Relaxed point defects in Nb2O5 (C2/m)

Each is one defect in a periodic cell, named by the atoms that it adds and removes. Nearby atoms may have rearranged, and its site needn't be the most stable one. Unless it was free, the lattice is the bulk crystal's, which may come from another functional.

One interstitial H atom (HNb48O120, charge +1), loosely relaxed in r2SCAN:
169
Lattice="0 11.3991 0 -14.3761 5.6996 0.0047 4.2024 5.6996 14.4938" pbc="T T T"
O -3.083 1.894 0.818
O -1.039 3.795 0.844
O -3.085 5.694 0.813
O -1.038 7.592 0.843
O -3.084 9.491 0.813
O -1.039 11.39 0.842
O -7.141 5.697 0.89
O -7.143 9.493 0.896
O -7.143 13.295 0.9
O -11.396 5.691 1.051
O -11.397 9.492 1.059
O -11.399 13.29 1.066
O -9.053 7.594 1.165
O -9.052 11.394 1.158
O -9.053 15.191 1.159
O -13.117 7.591 1.309
O -13.116 11.39 1.313
O -13.115 15.192 1.308
Nb -6.965 3.8 1.429
O -5.025 3.795 1.358
Nb -3.11 3.796 1.449
Nb -10.831 7.591 1.441
Nb -6.963 7.595 1.431
O -5.025 7.594 1.355
Nb -3.108 7.593 1.449
Nb -10.83 11.392 1.44
Nb -6.966 11.394 1.43
O -5.024 11.393 1.352
Nb -3.112 11.392 1.447
Nb -10.831 15.189 1.439
Nb -13.644 9.491 1.493
Nb -13.641 13.291 1.491
Nb -13.643 17.09 1.489
O -2.782 3.806 3.189
O -10.961 7.585 3.246
O -7.191 7.581 3.218
O -2.785 7.592 3.19
O -10.954 11.386 3.248
O -7.19 11.377 3.212
O -2.785 11.388 3.187
O -10.956 15.192 3.246
O -7.196 15.225 3.213
O 0.579 3.789 3.278
O 0.585 7.594 3.276
O 0.584 11.39 3.274
O -5.066 7.589 4.927
O -5.068 11.388 4.936
O -5.069 15.181 4.924
O -3.013 5.696 5.112
O -3.01 9.499 5.103
O -3.006 13.298 5.081
O 1.202 5.691 5.183
O -11.405 9.487 5.162
O -7.2 9.488 5.236
O 1.204 9.489 5.184
O -11.402 13.289 5.167
O -7.22 13.281 5.163
O 1.202 13.29 5.191
O -11.406 17.09 5.162
O -7.189 5.678 5.275
Nb -10.843 7.59 5.328
Nb -6.929 7.561 5.296
Nb -10.844 11.389 5.324
Nb -6.932 11.365 5.296
Nb -10.843 15.192 5.324
Nb -6.932 15.151 5.287
Nb 0.675 3.791 5.402
O -9.047 7.589 5.355
Nb -3.19 7.615 5.373
Nb 0.677 7.59 5.401
O -9.05 11.387 5.366
Nb -3.187 11.417 5.364
Nb 0.678 11.389 5.399
O -9.048 15.196 5.362
Nb -3.191 15.21 5.37
O -1.129 3.788 5.505
O -1.127 7.588 5.492
O -1.126 11.389 5.494
O -11.136 11.381 7.231
O -11.131 15.196 7.231
O -11.125 18.987 7.236
O 1.003 3.798 7.278
O -6.747 7.616 7.256
O -3.393 7.606 7.264
O 0.992 7.592 7.282
O -3.395 11.423 7.258
O 0.997 11.382 7.278
O -6.768 11.467 7.258
O -6.753 15.084 7.257
O -3.416 15.175 7.26
O -9.018 11.351 9.035
O -9.016 15.233 9.032
O -9.001 18.997 9.033
Nb -6.934 7.592 9.114
O -1.118 7.591 9.135
Nb -6.931 11.324 9.118
O -1.106 11.333 9.127
Nb -10.829 11.381 9.1
Nb -10.828 15.201 9.101
Nb -6.932 15.251 9.108
O -1.111 15.254 9.114
Nb -10.817 18.992 9.109
Nb -3.212 7.618 9.184
Nb 0.69 7.592 9.178
Nb -3.198 11.44 9.172
Nb 0.696 11.386 9.172
Nb -3.209 15.194 9.175
Nb 0.689 15.197 9.173
O 1.263 5.698 9.346
O -11.361 9.482 9.333
O -3.051 9.517 9.347
O 1.268 9.485 9.346
O -11.326 13.291 9.318
O 1.232 13.291 9.333
O -11.359 17.099 9.33
O -3.055 17.084 9.34
O -7.078 9.505 9.414
O -2.853 13.302 9.36
O -7.077 17.079 9.375
O -5.103 11.586 9.543
O -5.093 7.593 9.589
O -7.4 13.291 9.591
O -5.105 15.003 9.561
H -8.087 13.282 10.291
O -10.727 11.404 11.233
O -10.723 15.18 11.234
O -10.733 18.987 11.233
O -2.952 7.596 11.297
O 0.79 7.595 11.256
O -7.366 11.392 11.323
O -2.996 11.392 11.294
O 0.796 11.39 11.253
O -7.38 15.209 11.319
O -2.984 15.204 11.295
O 0.785 15.191 11.252
O -7.372 18.98 11.303
Nb 3.481 5.692 13.017
Nb 3.482 9.492 13.018
Nb 3.483 13.291 13.016
Nb -7.049 18.988 13.046
Nb 0.669 7.593 13.067
Nb -7.04 11.385 13.072
Nb -3.189 11.395 13.073
Nb 0.672 11.393 13.062
Nb -7.046 15.197 13.066
Nb -3.193 15.197 13.072
Nb 0.668 15.191 13.063
O -5.137 18.988 13.142
Nb -3.193 18.995 13.071
O 2.955 7.592 13.198
O -5.139 11.389 13.175
O 2.955 11.391 13.192
O -5.14 15.193 13.158
O 2.954 15.191 13.188
O -1.109 11.393 13.339
O -1.109 15.188 13.346
O -1.106 7.596 13.355
O 1.239 9.493 13.441
O 1.239 13.292 13.438
O 1.235 17.091 13.44
O -3.016 9.494 13.619
O -3.018 13.294 13.619
O -3.013 17.094 13.618
O -9.124 11.39 13.662
O -7.085 13.293 13.679
O -9.123 15.191 13.667
O -7.079 17.095 13.692
O -9.12 18.989 13.662
O -7.08 20.883 13.685

One interstitial H atom (HNb48O120, charge -1), relaxed in r2SCAN:
169
Lattice="0 11.3991 0 -14.3761 5.6996 0.0047 4.2024 5.6996 14.4938" pbc="T T T"
O -3.062 1.903 0.808
O -1.015 3.808 0.838
O -3.086 5.702 0.807
O -1.074 7.608 0.786
O -3.084 9.507 0.806
O -1.004 11.391 0.837
O -7.059 5.717 0.875
O -7.075 9.491 0.878
O -11.626 13.282 0.858
O -7.188 13.301 0.902
O -11.39 5.686 1.077
O -9.049 7.6 1.147
O -11.384 9.53 1.084
O -9.02 11.24 1.115
O -9.015 15.393 1.114
O -5.02 3.784 1.349
O -13.106 7.604 1.309
O -13.135 11.413 1.318
O -13.109 15.179 1.326
Nb -6.989 3.805 1.436
Nb -3.112 3.804 1.441
Nb -10.839 7.597 1.433
Nb -6.988 7.601 1.438
O -5.022 7.61 1.379
Nb -3.131 7.604 1.445
Nb -6.973 11.397 1.437
O -5.014 11.422 1.352
Nb -3.099 11.404 1.44
Nb -13.604 9.514 1.492
Nb -10.766 11.561 1.478
Nb -13.693 13.299 1.472
Nb -10.75 14.995 1.492
Nb -13.584 17.083 1.49
H -9.89 13.34 2.124
O -2.788 3.807 3.184
O -7.216 7.599 3.217
O -2.772 7.602 3.183
O -7.187 11.394 3.214
O -2.781 11.399 3.184
O -7.189 15.202 3.216
O 0.584 3.802 3.279
O -10.954 7.601 3.256
O 0.521 7.598 3.264
O -11.021 11.346 3.265
O 0.596 11.402 3.275
O -11.03 15.271 3.268
O -5.083 7.599 4.905
O -5.086 11.401 4.934
O -5.086 15.204 4.933
O -3.019 5.703 5.097
O -3.021 9.503 5.093
O -11.426 13.302 5.143
O -3.024 13.303 5.093
O -7.214 5.696 5.196
O 1.18 5.705 5.185
O -11.422 9.5 5.191
O -7.209 9.501 5.198
O 1.178 9.501 5.182
O -7.214 13.298 5.179
O 1.182 13.303 5.179
O -11.422 17.106 5.197
Nb -10.856 7.602 5.306
Nb -6.948 7.596 5.325
Nb -10.866 11.401 5.324
Nb -6.954 11.399 5.343
Nb -10.865 15.202 5.32
Nb -6.953 15.195 5.338
Nb 0.656 3.803 5.39
O -9.059 7.603 5.391
Nb -3.218 7.606 5.358
Nb 0.651 7.604 5.384
O -9.066 11.403 5.36
Nb -3.218 11.405 5.363
Nb 0.657 11.405 5.388
O -9.066 15.197 5.362
Nb -3.216 15.205 5.364
O -1.145 3.8 5.5
O -1.149 7.603 5.514
O -1.144 11.405 5.49
O -6.745 7.592 7.246
O -3.434 7.605 7.249
O -11.153 11.422 7.23
O -11.157 15.183 7.228
O -11.184 19.004 7.215
O 0.983 3.809 7.269
O 0.982 7.604 7.266
O -6.771 11.418 7.267
O -3.411 11.4 7.255
O 0.976 11.395 7.269
O -6.768 15.177 7.265
O -3.42 15.2 7.255
O -9.038 11.403 9.026
O -9.038 15.194 9.018
O -9.04 18.994 8.984
Nb -6.97 7.59 9.135
O -1.12 7.598 9.116
Nb -10.841 11.401 9.109
O -1.116 11.396 9.124
Nb -10.842 15.197 9.105
O -1.118 15.199 9.113
Nb -10.845 18.998 9.073
Nb -3.236 7.606 9.172
Nb 0.679 7.6 9.161
Nb -6.966 11.393 9.167
Nb -3.226 11.405 9.18
Nb 0.682 11.399 9.164
Nb -6.968 15.187 9.16
Nb -3.231 15.206 9.18
Nb 0.679 15.201 9.163
O 1.235 5.704 9.338
O -11.368 9.505 9.307
O -2.97 9.499 9.327
O 1.236 9.499 9.34
O -11.375 13.301 9.332
O -2.97 13.3 9.324
O 1.229 13.301 9.329
O -11.37 17.096 9.304
O -2.971 17.101 9.323
O -7.167 9.495 9.394
O -7.164 17.093 9.405
O -7.167 13.294 9.451
O -5.1 7.598 9.58
O -5.094 11.396 9.587
O -5.095 15.197 9.589
O -10.75 11.403 11.237
O 0.796 11.397 11.245
O -10.746 15.203 11.235
O 0.785 15.211 11.243
O -10.809 19 11.187
O -2.984 7.598 11.295
O 0.773 7.604 11.252
O -2.954 11.4 11.29
O -7.37 15.214 11.348
O -2.95 15.203 11.29
O -7.389 19.004 11.296
O -7.357 11.365 11.359
Nb 3.491 5.704 13.029
Nb 3.49 9.5 13.026
Nb 3.444 13.303 12.973
Nb -7.071 18.997 13.044
Nb 0.665 7.603 13.061
Nb -7.023 11.382 13.108
O -5.114 11.415 13.15
Nb -3.178 11.402 13.069
Nb 0.677 11.396 13.054
Nb -7.031 15.208 13.092
O -5.119 15.189 13.139
Nb -3.183 15.202 13.068
Nb 0.673 15.211 13.054
Nb -3.205 19 13.071
O 2.959 7.602 13.189
O 2.945 11.397 13.182
O 2.94 15.208 13.176
O -5.15 18.996 13.171
O -1.097 11.386 13.33
O -1.099 15.214 13.337
O -1.11 7.602 13.354
O 1.24 9.497 13.441
O 1.205 13.303 13.423
O 1.238 17.108 13.442
O -3.005 9.498 13.601
O -2.997 13.303 13.601
O -3.002 17.104 13.603
O -9.167 19.007 13.557
O -9.111 11.388 13.656
O -7.068 13.3 13.702
O -9.114 15.205 13.66
O -7.056 17.106 13.691
O -7.043 20.884 13.716

One interstitial H atom (HNb48O120, atomic moments summing to 0.5 μB), loosely relaxed in r2SCAN:
169
Lattice="0 11.3991 0 -14.3761 5.6996 0.0047 4.2024 5.6996 14.4938" pbc="T T T"
O -3.087 1.902 0.812
O -1.042 3.802 0.835
O -3.084 5.701 0.813
O -1.042 7.6 0.835
O -3.087 9.499 0.812
O -1.038 11.401 0.838
O -7.179 5.7 0.894
O -7.133 9.504 0.883
O -7.133 13.295 0.883
O -11.391 5.699 1.07
O -9.06 7.66 1.139
O -11.412 9.503 1.052
O -9.058 11.401 1.143
O -11.412 13.295 1.054
O -9.06 15.14 1.139
O -5.026 3.809 1.345
O -13.121 7.6 1.301
O -5.027 7.595 1.346
O -13.122 11.399 1.307
O -13.121 15.199 1.302
Nb -6.966 3.796 1.423
Nb -3.114 3.801 1.443
Nb -10.831 7.608 1.438
Nb -6.966 7.602 1.423
Nb -3.114 7.6 1.443
Nb -10.833 11.399 1.433
Nb -6.968 11.399 1.43
O -5.022 11.401 1.355
Nb -3.113 11.4 1.446
Nb -10.832 15.188 1.438
Nb -13.646 9.499 1.485
Nb -13.646 13.301 1.485
Nb -13.641 17.1 1.483
H -9.257 5.716 2.934
O -2.79 3.798 3.182
O -7.198 7.609 3.197
O -2.789 7.602 3.182
O -10.979 7.654 3.245
O -10.946 11.396 3.243
O -7.205 11.399 3.203
O -2.784 11.399 3.184
O -10.974 15.148 3.245
O -7.197 15.189 3.196
O 0.576 3.799 3.269
O 0.576 7.602 3.269
O 0.582 11.4 3.267
O -5.075 7.6 4.917
O -5.075 11.399 4.915
O -5.075 15.199 4.917
O -7.204 5.699 5.148
O -3.014 5.699 5.092
O -3.013 9.499 5.098
O -3.013 13.299 5.096
O -11.406 17.1 5.131
O 1.192 5.701 5.175
O -11.412 9.504 5.168
O -7.201 9.498 5.166
O 1.194 9.501 5.179
O -11.412 13.297 5.166
O -7.2 13.298 5.166
O 1.194 13.3 5.18
Nb -10.856 7.602 5.329
Nb -6.941 7.592 5.315
Nb -10.851 11.401 5.327
Nb -6.939 11.392 5.318
Nb -10.855 15.199 5.329
Nb -6.941 15.192 5.315
Nb 0.667 3.802 5.397
O -9.058 7.602 5.367
Nb -3.207 7.601 5.367
Nb 0.667 7.6 5.398
O -9.055 11.402 5.382
Nb -3.209 11.401 5.367
Nb 0.666 11.401 5.394
O -9.058 15.201 5.367
Nb -3.207 15.201 5.367
O -1.135 3.8 5.487
O -1.135 7.597 5.488
O -1.134 11.398 5.487
O -6.763 7.59 7.24
O -11.162 11.4 7.227
O -6.754 11.397 7.242
O -11.158 15.206 7.224
O -6.764 15.205 7.24
O -11.159 18.99 7.224
O 0.988 3.8 7.272
O -3.412 7.596 7.254
O 0.989 7.602 7.272
O -3.416 11.4 7.253
O 0.994 11.399 7.269
O -3.412 15.199 7.254
O -9.037 11.401 9.011
O -9.038 15.203 9.011
O -9.038 18.998 9.01
Nb -6.964 7.589 9.128
O -1.115 7.595 9.119
Nb -10.839 11.399 9.1
Nb -6.964 11.389 9.129
O -1.116 11.397 9.112
Nb -10.839 15.199 9.103
Nb -6.964 15.19 9.129
O -1.115 15.198 9.12
Nb -10.839 18.997 9.103
Nb -3.231 7.608 9.179
Nb 0.681 7.598 9.17
Nb -3.232 11.408 9.177
Nb 0.68 11.398 9.167
Nb -3.23 15.207 9.179
Nb 0.681 15.198 9.17
O 1.239 5.699 9.342
O -11.365 9.498 9.318
O -2.969 9.5 9.33
O 1.238 9.499 9.342
O -11.365 13.3 9.319
O -2.969 13.299 9.332
O 1.238 13.298 9.341
O -11.367 17.098 9.324
O -2.973 17.099 9.334
O -7.16 9.497 9.396
O -7.159 13.297 9.395
O -7.157 17.097 9.406
O -5.097 7.602 9.578
O -5.097 11.399 9.579
O -5.097 15.197 9.578
O -10.752 11.398 11.229
O -10.75 15.197 11.228
O -10.751 18.999 11.228
O -2.965 7.6 11.292
O 0.783 7.602 11.253
O -7.375 11.399 11.318
O -2.969 11.398 11.293
O 0.768 11.402 11.253
O -7.382 15.193 11.313
O -2.966 15.196 11.292
O 0.784 15.201 11.252
O -7.384 19.003 11.313
Nb 3.477 5.699 13.014
Nb 3.475 9.499 13.013
Nb 3.474 13.298 13.012
Nb 0.665 7.6 13.061
Nb -7.054 11.398 13.058
Nb -3.201 11.399 13.067
Nb 0.66 11.4 13.061
Nb -7.054 15.197 13.052
O -5.144 15.199 13.142
Nb -3.2 15.199 13.065
Nb 0.665 15.199 13.061
Nb -7.054 18.999 13.052
O -5.143 18.995 13.14
Nb -3.2 18.998 13.065
O 2.951 7.599 13.193
O -5.143 11.397 13.158
O 2.948 11.399 13.189
O 2.951 15.198 13.193
O -1.11 7.599 13.346
O -1.11 15.197 13.345
O 1.232 9.5 13.436
O -1.113 11.398 13.361
O 1.232 13.299 13.436
O 1.235 17.099 13.437
O -3.017 9.499 13.606
O -3.017 13.298 13.607
O -3.018 17.098 13.603
O -9.126 11.398 13.66
O -7.082 13.299 13.689
O -9.131 15.199 13.657
O -7.083 17.098 13.683
O -9.131 18.995 13.657
O -7.083 20.897 13.688

F in place of one O atom (FNb48O119, charge +1), loosely relaxed in r2SCAN:
168
Lattice="0 11.3991 0 -14.3761 5.6996 0.0047 4.2024 5.6996 14.4938" pbc="T T T"
O -3.095 1.9 0.813
O -1.042 3.792 0.844
O -3.08 5.699 0.815
O -1.042 7.607 0.844
O -3.095 9.499 0.813
O -1.054 11.4 0.843
O -7.169 5.699 0.888
O -7.158 9.495 0.876
O -7.157 13.303 0.876
O -11.354 5.699 0.951
O -9.065 7.61 1.146
O -11.401 9.499 1.069
O -9.069 11.4 1.119
O -11.401 13.298 1.069
O -9.066 15.19 1.146
O -5.034 3.809 1.347
O -13.103 7.588 1.309
O -5.033 7.592 1.345
O -13.121 11.399 1.309
O -5.041 11.4 1.346
O -13.103 15.21 1.309
Nb -6.975 3.801 1.436
Nb -3.12 3.8 1.448
Nb -6.974 7.597 1.436
Nb -3.12 7.599 1.447
Nb -10.836 11.399 1.448
Nb -6.977 11.399 1.387
Nb -3.126 11.399 1.444
Nb -10.834 7.615 1.462
Nb -13.647 9.496 1.491
Nb -13.647 13.302 1.49
Nb -10.835 15.182 1.461
Nb -13.666 17.099 1.479
O -2.79 3.796 3.184
O -7.21 7.594 3.206
O -2.79 7.602 3.184
O -7.246 11.403 3.166
O -2.785 11.399 3.179
O -7.211 15.205 3.206
O 0.581 3.793 3.271
O -10.951 7.553 3.257
O 0.582 7.606 3.27
O -10.931 11.397 3.25
O 0.573 11.399 3.262
O -10.951 15.241 3.257
O -5.078 7.602 4.919
O -5.069 11.402 4.852
O -5.078 15.199 4.917
O -3.012 5.7 5.091
O -7.209 9.502 5.143
O -3.012 9.501 5.097
O -7.21 13.299 5.148
O -3.01 13.299 5.096
O -7.198 5.701 5.19
O 1.199 5.7 5.174
O -11.404 9.497 5.152
O 1.194 9.5 5.178
Nb -6.932 11.395 5.21
O -11.403 13.301 5.153
O 1.193 13.299 5.178
O -11.417 17.098 5.18
Nb -6.942 7.597 5.326
Nb -10.846 11.4 5.337
Nb -6.941 15.193 5.327
Nb 0.667 3.802 5.405
Nb -10.855 7.599 5.356
O -9.058 7.6 5.387
Nb -3.21 7.6 5.363
Nb 0.667 7.599 5.404
O -9.053 11.402 5.394
Nb -3.203 11.402 5.357
Nb 0.665 11.4 5.398
Nb -10.854 15.201 5.356
O -9.058 15.205 5.387
Nb -3.211 15.202 5.363
O -1.134 3.803 5.49
O -1.133 7.598 5.489
O -1.139 11.399 5.486
O -6.762 7.646 7.249
O -11.158 11.397 7.234
O -6.695 11.398 7.175
O -3.461 11.4 7.239
O -11.162 15.197 7.245
O -6.758 15.159 7.249
O -11.163 18.997 7.244
O 0.992 3.8 7.277
O -3.415 7.598 7.251
O 0.992 7.599 7.277
O 0.975 11.399 7.274
O -3.418 15.199 7.251
O -9.018 11.394 9.004
Nb -6.953 11.404 8.998
O -9.033 15.187 9.026
O -9.033 19.003 9.025
Nb -6.96 7.618 9.135
O -1.116 7.587 9.13
Nb -10.83 11.395 9.103
O -1.129 11.395 9.138
Nb -10.835 15.196 9.121
Nb -6.959 15.192 9.134
O -1.116 15.201 9.13
Nb -10.836 18.994 9.12
Nb -3.231 7.605 9.169
Nb 0.681 7.595 9.174
Nb -3.268 11.402 9.156
Nb 0.667 11.396 9.167
Nb -3.232 15.199 9.169
Nb 0.681 15.196 9.174
O 1.249 5.697 9.348
O -11.36 9.498 9.332
O -2.974 9.503 9.321
O -11.359 13.295 9.332
O -2.976 13.292 9.321
O -11.366 17.096 9.335
O -2.99 17.097 9.331
O -7.146 9.528 9.431
O 1.234 9.497 9.351
O -7.145 13.27 9.424
O 1.234 13.296 9.351
O -7.131 17.099 9.365
O -5.098 7.613 9.586
O -5.116 11.395 9.613
O -5.098 15.178 9.589
O -10.732 11.398 11.227
O -10.742 15.198 11.243
O -10.742 18.997 11.243
O -2.971 7.601 11.29
O 0.786 7.597 11.26
O -2.978 11.397 11.289
O 0.796 11.399 11.261
O -7.392 15.208 11.316
O -2.97 15.194 11.291
O 0.785 15.201 11.261
O -7.392 18.988 11.317
F -7.523 11.402 11.362
Nb 3.472 5.698 13.006
Nb 3.479 9.491 13.024
Nb 3.479 13.304 13.024
Nb 0.658 7.6 13.065
O -5.173 11.395 13.074
Nb -3.117 11.398 13.06
Nb 0.695 11.399 13.06
Nb -7.058 15.212 13.051
O -5.155 15.185 13.144
Nb -3.203 15.195 13.058
Nb 0.657 15.197 13.065
Nb -7.058 18.986 13.052
O -5.155 19.008 13.145
Nb -3.204 19.002 13.059
O 2.947 7.596 13.197
Nb -6.997 11.398 13.198
O 2.953 11.398 13.202
O 2.947 15.2 13.197
O -1.121 7.613 13.346
O -1.1 11.398 13.347
O -1.121 15.181 13.347
O 1.24 9.499 13.439
O 1.24 13.298 13.439
O 1.225 17.098 13.441
O -3.042 9.507 13.601
O -3.044 13.29 13.601
O -3.026 17.098 13.6
O -9.134 11.398 13.651
O -7.085 13.286 13.685
O -9.121 15.183 13.67
O -7.094 17.098 13.677
O -9.122 19.011 13.67
O -7.088 20.908 13.684
